Relaxed structures: Si/Si0.90625Ge0.09375 on Si(110)

Each layer is strained to the substrate's lattice, and an alloy is one quasirandom cell.

A superlattice of the two layers (Ge6Si122), relaxed in r2SCAN:
128
Lattice="7.682 0 0 0 10.864 0 0 0 30.8056" pbc="T T T"
Si 3.845 0.008 0.957
Si 7.679 0.017 0.965
Si 1.916 4.065 0.967
Si 5.765 4.057 0.966
Si 3.843 5.402 0.995
Si 7.679 5.424 0.963
Si 1.917 9.533 0.99
Si 5.766 9.511 0.968
Si 3.843 1.357 2.885
Si 7.68 1.358 2.894
Si 1.919 2.71 2.888
Si 5.763 2.713 2.893
Si 3.842 6.79 2.89
Si 7.681 6.79 2.88
Si 1.92 8.149 2.888
Si 5.762 8.149 2.886
Si 1.921 4.075 4.805
Si 5.761 4.078 4.807
Si 0.001 5.434 4.804
Si 3.84 5.435 4.811
Si 1.921 9.502 4.811
Si 5.761 9.503 4.809
Si 0 10.858 4.809
Si 3.841 10.861 4.805
Si 0 1.357 6.726
Si 3.841 1.357 6.725
Si 1.92 2.716 6.725
Si 5.762 2.716 6.726
Si 0 6.789 6.727
Si 3.841 6.789 6.732
Si 1.921 8.147 6.732
Si 5.761 8.146 6.729
Si 0 0 8.648
Si 3.841 0 8.647
Si 1.921 4.072 8.647
Si 5.762 4.072 8.648
Si 0 5.431 8.648
Si 3.841 5.43 8.65
Si 1.92 9.506 8.65
Si 5.762 9.505 8.648
Si 0 1.358 10.569
Si 3.841 1.358 10.569
Si 1.921 2.715 10.568
Si 5.762 2.715 10.569
Si 0 6.788 10.569
Si 3.841 6.788 10.569
Si 1.921 8.147 10.569
Si 5.762 8.147 10.567
Si 0 0 12.489
Si 3.841 0 12.49
Si 1.921 4.072 12.49
Si 5.762 4.072 12.49
Si 0 5.431 12.49
Si 3.841 5.43 12.488
Si 1.921 9.506 12.488
Si 5.762 9.506 12.485
Si 3.842 1.355 14.413
Si 7.681 1.355 14.411
Si 1.92 2.712 14.41
Si 5.762 2.715 14.412
Si 0 6.791 14.41
Si 3.841 6.791 14.405
Si 1.921 8.148 14.407
Si 5.761 8.149 14.404
Si 1.921 4.075 16.326
Si 5.761 4.078 16.331
Si 0.002 5.432 16.33
Si 3.839 5.433 16.323
Si 1.921 9.502 16.328
Si 5.761 9.503 16.326
Si 0.001 10.86 16.332
Si 3.84 10.863 16.336
Si 0.002 1.367 18.243
Si 1.919 2.724 18.249
Si 5.763 2.716 18.248
Si 3.837 6.783 18.247
Si 5.762 8.128 18.23
Si 3.839 1.367 18.252
Si 0.004 6.783 18.256
Si 1.92 8.15 18.251
Si 0.02 0.038 20.175
Si 3.821 0.03 20.182
Si 1.916 4.067 20.182
Si 5.765 4.058 20.177
Si 3.845 5.406 20.151
Si 7.677 5.428 20.183
Si 1.917 9.535 20.151
Ge 5.766 9.512 20.177
Si 0.004 1.363 22.118
Si 3.837 1.362 22.12
Si 1.921 2.724 22.119
Si 5.761 2.717 22.115
Ge 3.863 6.762 22.113
Si 7.661 6.764 22.118
Ge 1.894 8.174 22.11
Si 5.786 8.152 22.136
Si 3.844 0.007 24.049
Si 1.916 4.068 24.049
Si -0.001 5.425 24.049
Si 5.765 9.509 24.049
Si 7.68 0.012 24.051
Si 5.764 4.062 24.051
Si 3.84 5.405 24.071
Si 1.918 9.53 24.07
Si 0 1.367 25.971
Si 3.841 1.367 25.971
Si 1.917 2.719 25.971
Si 5.765 2.713 25.974
Si 0.002 6.785 25.971
Si 3.838 6.784 25.971
Si 5.762 8.131 25.952
Si 1.92 8.151 25.973
Si 0.021 0.033 27.898
Si 3.821 0.027 27.901
Si 1.916 4.07 27.9
Si 5.765 4.063 27.896
Si 3.844 5.411 27.878
Si 7.677 5.431 27.899
Si 1.917 9.53 27.877
Ge 5.765 9.508 27.905
Si 0.005 1.365 29.836
Si 3.836 1.364 29.835
Si 1.921 2.728 29.838
Si 5.761 2.718 29.832
Ge 3.862 6.76 29.843
Si 7.662 6.762 29.838
Ge 1.894 8.173 29.838
Si 5.786 8.148 29.865
